Relaxed structures: amorphous Co76B17C7

A learned potential made each cell by melting and quenching, and DFT then relaxed it at 0 K.

A cell of the glass, with its volume free (B17C7Co75), relaxed in r2SCAN:
99
Lattice="9.8144 0 0 0 9.8144 0 0 0 9.8144" pbc="T T T"
Co 1.02 7.98 0.13
Co 9.646 5.526 0.189
Co 0.862 3.121 0.503
Co 4.798 7.014 0.528
Co 0.069 0.481 0.649
Co 2.891 5.089 0.597
C 7.977 0.065 0.793
Co 2.29 0.553 0.91
Co 7.445 4.574 0.877
Co 3.383 2.734 0.974
Co 8.241 2.182 1.13
Co 5.114 4.503 1.101
C 1.16 4.797 1.326
Co 8.566 8.134 1.329
Co 6.211 8.714 1.256
Co 3.077 8.182 1.528
Co 5.872 2.369 1.619
Co 4.424 0.534 1.823
Co 6.612 6.477 2.111
Co 1.571 6.337 2.342
Co 9.426 4.374 2.354
Co 0.891 1.809 2.544
Co 0.827 8.725 2.462
Co 8.589 0.353 2.687
B 2.96 1.754 2.687
Co 2.182 3.898 2.676
C 7.25 1.903 2.803
Co 4.226 5.826 2.808
Co 9.124 6.727 3.068
Co 6.628 4.352 3.184
Co 4.874 8.203 3.228
Co 6.196 0.391 3.318
Co 4.379 3.197 3.331
B 2.832 7.502 3.404
Co 7.322 8.22 3.492
Co 2.7 9.626 3.514
Co 8.704 2.557 3.712
B 0.733 5.54 4.031
B 9.259 8.701 4.106
Co 0.564 0.588 4.48
Co 8.558 4.925 4.514
Co 2.539 2.169 4.623
Co 6.473 2.379 4.574
Co 0.744 3.567 4.551
B 4.992 4.696 4.553
Co 2.798 5.229 4.611
Co 6.042 6.456 4.609
Co 1.16 7.599 4.618
Co 4.438 0.838 4.712
Co 8.034 0.543 5.003
Co 3.636 7.58 5.262
Co 8.53 7.222 5.361
Co 6.396 8.693 5.635
Co 6.698 4.424 5.821
B 5.997 0.891 5.918
Co 4.54 3.122 5.877
Co 2.319 9.78 5.963
Co 0.694 5.552 6.059
Co 8.549 2.833 6.205
C 0.54 3.662 6.352
B 8.474 5.369 6.469
Co 4.562 5.46 6.462
B 2.657 6.052 6.542
Co 9.587 9.149 6.452
B 3.173 1.787 6.598
B 5.178 7.422 6.557
C 9.058 1.106 6.749
Co 0.966 1.832 6.667
B 6.502 2.518 6.656
Co 2.432 3.881 6.799
Co 4.455 9.405 6.824
Co 6.852 6.552 6.977
Co 1.585 7.724 7.01
B 7.816 8.32 7.098
Co 7.339 0.618 7.329
B 5.751 3.929 7.468
Co 5.005 1.592 7.727
Co 9.23 6.845 7.731
C 2.869 8.941 7.757
Co 3.783 7.29 7.981
Co 0.275 4.014 8.092
Co 7.727 4.703 8.182
Co 1.826 5.833 8.399
Co 6.053 8.378 8.358
Co 1.266 9.739 8.385
Co 9.201 1.718 8.599
Co 2.615 1.828 8.598
Co 4.123 3.686 8.607
Co 5.51 5.513 8.779
B 2.147 3.803 8.906
Co 8.585 8.988 8.89
Co 6.532 2.943 9.173
Co 4.018 9.463 9.298
B 8.759 3.521 9.531
Co 6.482 0.659 9.607
Co 7.328 6.73 9.571
C 9.163 7.275 9.554
B 4.657 1.708 9.692
B 2.778 6.993 9.759

A cell of the glass, with its volume free (B17C7Co77), relaxed in r2SCAN:
101
Lattice="9.885 0 0 0 9.885 0 0 0 9.885" pbc="T T T"
Co 5.98 1.811 0
Co 6.934 9.175 0.067
Co 0.717 0.035 0.324
Co 9.229 7.878 0.334
Co 7.111 6.893 0.473
Co 4.698 9.571 0.771
B 9.589 1.696 1.035
Co 9.661 3.848 1.019
Co 7.349 4.764 0.965
Co 4.932 6.13 0.967
Co 3.398 4.219 1.118
B 9.723 5.942 1.268
Co 1.772 2.432 1.43
Co 7.747 2.431 1.363
B 2.92 6.208 1.44
Co 1.285 7.43 1.636
Co 8.406 9.846 1.711
Co 2.585 9.878 1.745
Co 4.115 1.838 1.769
Co 6.121 8.23 2.102
Co 5.525 3.825 2.175
Co 3.759 7.905 2.301
B 0.016 8.693 2.349
Co 6.248 0.839 2.381
Co 1.441 5.037 2.362
Co 8.507 7.11 2.494
Co 0.55 0.785 2.683
Co 6.288 5.988 2.939
Co 8.119 4.283 3.084
B 6.762 2.701 3.244
Co 3.972 5.668 3.208
C 7.233 9.319 3.249
Co 0.535 3.06 3.349
B 2.288 6.793 3.286
Co 3.151 3.499 3.387
Co 8.432 1.671 3.551
Co 1.66 8.868 3.664
Co 4.431 9.624 3.68
Co 2.608 1.336 3.764
Co 5.049 2.064 4.111
C 8.501 6.051 4.068
Co 0.389 6.814 4.101
Co 8.942 9.112 4.151
Co 6.72 7.828 4.403
Co 5.096 4.331 4.718
Co 6.798 0.379 4.875
Co 2.146 5.293 4.854
Co 3.28 7.613 4.875
Co 9.504 4.59 5.05
Co 0.554 0.894 5.147
C 9.349 2.651 5.068
Co 7.128 5.436 5.141
Co 7.244 3.05 5.21
B 4.996 8.526 5.318
Co 1.646 3.05 5.426
B 8.406 1.389 5.617
Co 2.741 0.074 5.68
B 3.602 2.222 5.735
Co 8.546 7.247 5.875
Co 0.744 8.383 5.895
Co 5.001 6.369 6.023
Co 4.886 0.609 6.139
B 5.362 2.673 6.05
B 0.51 6.094 6.075
Co 3.551 4.207 6.549
C 2.477 8.282 6.474
Co 6.432 8.468 6.701
Co 8.797 9.681 6.8
B 6.884 6.389 6.939
Co 2.393 6.466 6.894
Co 9.442 2.424 7.041
Co 6.055 4.364 7.146
Co 8.502 5.042 7.125
Co 6.919 1.687 7.236
Co 2.113 1.749 7.26
Co 4.103 8.329 7.29
Co 1.111 4.466 7.435
Co 4.594 2.392 7.89
Co 0.312 7.027 7.898
B 0.444 0.706 8.06
Co 1.952 9.141 8.102
B 7.278 9.665 8.066
Co 7.967 7.639 8.236
Co 5.328 0.144 8.386
C 9.545 3.816 8.468
Co 5.597 6.878 8.544
B 9.783 8.952 8.537
Co 3.696 5.604 8.562
B 7.084 5.466 8.689
Co 7.739 3.367 8.857
Co 2.735 3.512 8.907
C 3.677 9.289 8.941
Co 8.474 1.016 9.158
Co 0.688 2.388 9.174
Co 9.063 5.517 9.308
Co 3.039 1.141 9.473
Co 5.437 4.218 9.472
B 1.213 7.884 9.511
Co 1.596 5.707 9.751
Co 3.201 7.69 9.799
C 4.249 2.69 9.879

A cell of the glass, with its volume free (B17C7Co75), relaxed in r2SCAN:
99
Lattice="9.8057 0 0 0 9.8057 0 0 0 9.8057" pbc="T T T"
Co 6.276 3.287 0.099
Co 2.18 7.248 0.183
B 7.947 6.518 0.376
Co 5.415 9.374 0.527
Co 9.062 2.213 0.622
B 4.228 7.624 0.62
C 9.343 4.091 0.674
Co 2.244 4.912 0.916
B 6.041 1.55 0.988
Co 4.804 4.893 1.022
Co 9.765 5.966 0.965
Co 6.117 6.955 1.197
Co 4.057 1.57 1.323
Co 3.007 9.152 1.295
Co 0.316 0.248 1.409
Co 7.612 0.386 1.382
Co 7.522 4.774 1.376
Co 1.741 2.484 1.581
Co 8.486 7.93 1.709
B 3.556 3.436 1.751
C 6.651 8.614 1.886
Co 3.268 6.65 2.227
Co 1.1 7.839 2.258
Co 7.622 2.468 2.539
Co 9.719 4.095 2.494
B 1.237 5.777 2.623
Co 5.473 3.333 2.66
C 3.789 0.307 2.78
Co 4.945 8.35 2.795
Co 5.666 0.872 2.982
Co 1.789 0.337 3.184
Co 5.272 5.713 3.171
Co 2.715 4.434 3.264
B 9.467 8.893 3.265
B 2.73 8.226 3.394
Co 7.369 9.032 3.526
Co 3.481 2.121 3.672
Co 7.603 5.135 3.676
Co 9.307 6.822 3.69
Co 0.954 2.517 3.755
Co 9.233 0.795 4.2
B 7.247 1.113 4.277
Co 1.904 6.537 4.334
B 3.97 7.253 4.256
Co 3.729 9.478 4.607
Co 8.061 3.046 4.709
Co 0.124 4.738 4.741
Co 6.13 7.15 4.747
C 4.134 3.495 4.948
Co 5.937 4.345 5.049
Co 1.083 8.693 5.024
Co 5.583 2.067 5.068
B 7.978 6.553 5.185
Co 3.796 5.464 5.288
Co 2.272 3.528 5.445
Co 8.481 8.555 5.415
Co 6 9.491 5.417
Co 1.947 1.006 5.49
Co 0.137 2.36 5.926
C 1.657 5.381 5.889
B 9.753 0.329 6.189
Co 9.783 6.724 6.183
Co 4.447 7.824 6.331
B 2.713 8.876 6.325
Co 7.75 1.197 6.36
Co 7.938 4.961 6.42
Co 3.901 0.586 6.816
Co 4.305 3.042 6.894
Co 2.162 7.065 6.92
B 5.795 1.441 7.018
Co 5.512 5.516 6.958
Co 7.012 7.381 6.973
B 8.486 3.048 7.106
Co 0.396 4.313 7.071
C 3.833 6.263 7.115
Co 2.144 2.25 7.529
Co 6.576 3.249 7.491
Co 2.733 4.729 7.494
Co 1.367 9.479 7.619
Co 8.704 9.116 7.679
Co 5.913 9.314 7.777
Co 9.588 1.589 8.136
Co 8.761 6.553 8.284
B 5.004 4.252 8.55
Co 3.618 8.747 8.631
Co 1.054 5.833 8.698
Co 4.714 1.434 8.84
Co 8.483 4.189 8.832
Co 7.164 1.214 8.891
Co 6.552 5.691 8.97
Co 4.034 6.113 8.979
B 5.457 7.627 9.01
Co 1.015 3.471 9.259
Co 3.445 3.337 9.422
Co 7.392 8.312 9.401
Co 2.201 1.105 9.523
C 1.817 9.066 9.475
B 8.793 0.199 9.579
Co 0.093 8.225 9.561

A cell of the glass, with its volume free (B17C7Co77), relaxed in r2SCAN:
101
Lattice="9.8583 0 0 0 9.8583 0 0 0 9.8583" pbc="T T T"
B 4.187 1.479 0.309
Co 7.497 8.542 0.266
Co 0.148 8.659 0.367
Co 5.705 7.042 0.624
Co 8.778 0.883 0.676
B 8.822 7.047 0.666
Co 2.001 7.284 0.74
Co 6.294 0.959 0.803
Co 1.424 4.842 0.821
Co 2.425 2.541 0.87
Co 6.302 4.846 0.938
Co 3.844 5.406 0.968
Co 4.762 9.158 1.015
Co 7.646 2.908 1.079
Co 8.875 4.963 1.071
Co 4.836 3.092 1.549
C 3.812 7.428 1.465
Co 1.042 0.762 1.592
B 6.553 8.527 1.937
Co 7.535 6.597 2.222
Co 3.872 1.05 2.293
Co 0.144 3 2.26
Co 0.211 6.8 2.296
B 0.813 8.737 2.375
Co 8.61 8.861 2.437
Co 2.802 8.821 2.545
B 6.01 1.892 2.675
B 0.853 4.905 2.728
Co 2.669 3.958 2.819
Co 8.034 1.374 2.868
Co 2.721 6.39 2.938
Co 5.119 7.413 2.924
Co 4.855 4.942 3.053
Co 6.856 3.724 3.17
Co 5.877 9.843 3.238
Co 1.995 1.886 3.491
Co 8.895 4.976 3.53
B 7.048 8.066 3.577
C 4.095 9.594 3.829
Co 0.247 0.398 3.855
B 8.67 2.904 3.948
Co 4.388 2.579 4.045
Co 1.24 8.027 4.283
Co 6.675 5.93 4.391
C 4.696 6.276 4.426
Co 1.16 5.703 4.562
Co 8.746 7.313 4.585
Co 3.715 7.893 4.749
Co 7.922 9.644 4.677
Co 6.631 1.859 4.768
Co 0.622 3.35 4.778
Co 2.592 0.146 5.009
Co 3.337 4.79 5.002
Co 5.554 4.011 5.429
Co 5.014 0.216 5.454
Co 7.944 4.026 5.474
Co 6.308 8.124 5.518
B 1.074 1.387 5.585
Co 8.895 1.712 5.721
B 9.364 5.313 5.651
Co 2.848 2.5 5.912
Co 0.051 9.28 6.109
C 8.135 8.411 6.23
B 1.924 8.464 6.177
Co 5.084 6.227 6.302
Co 2.588 6.612 6.424
B 7.23 2.575 6.55
Co 7.662 6.359 6.625
Co 0.257 6.869 6.631
Co 1.51 4.569 6.738
Co 7.194 0.282 6.944
B 3.794 0.828 6.904
Co 5.326 2.105 6.954
Co 3.809 8.604 7.011
Co 1.948 0.471 7.334
Co 0.593 2.514 7.275
Co 3.958 4.146 7.321
Co 6.619 4.332 7.527
Co 9.052 4.598 7.695
C 3.963 6.744 7.712
Co 6.091 7.819 8.046
Co 8.613 8.222 8.056
Co 1.49 8.196 8.249
Co 9.724 0.491 8.426
Co 8.008 2.329 8.357
C 6.406 1.259 8.539
Co 3.344 2.158 8.452
Co 4.871 0.221 8.595
C 0.881 4.609 8.689
Co 2.577 5.734 8.69
Co 5.101 5.595 8.776
B 7.594 0.233 8.94
B 2.029 3.564 8.885
B 1.487 1.669 9.026
Co 7.561 6.183 9.106
Co 0.186 6.374 9.073
Co 5.688 2.946 9.224
B 7.693 4.128 9.314
Co 3.831 7.787 9.261
Co 0.035 2.981 9.658
Co 2.577 0.023 9.824
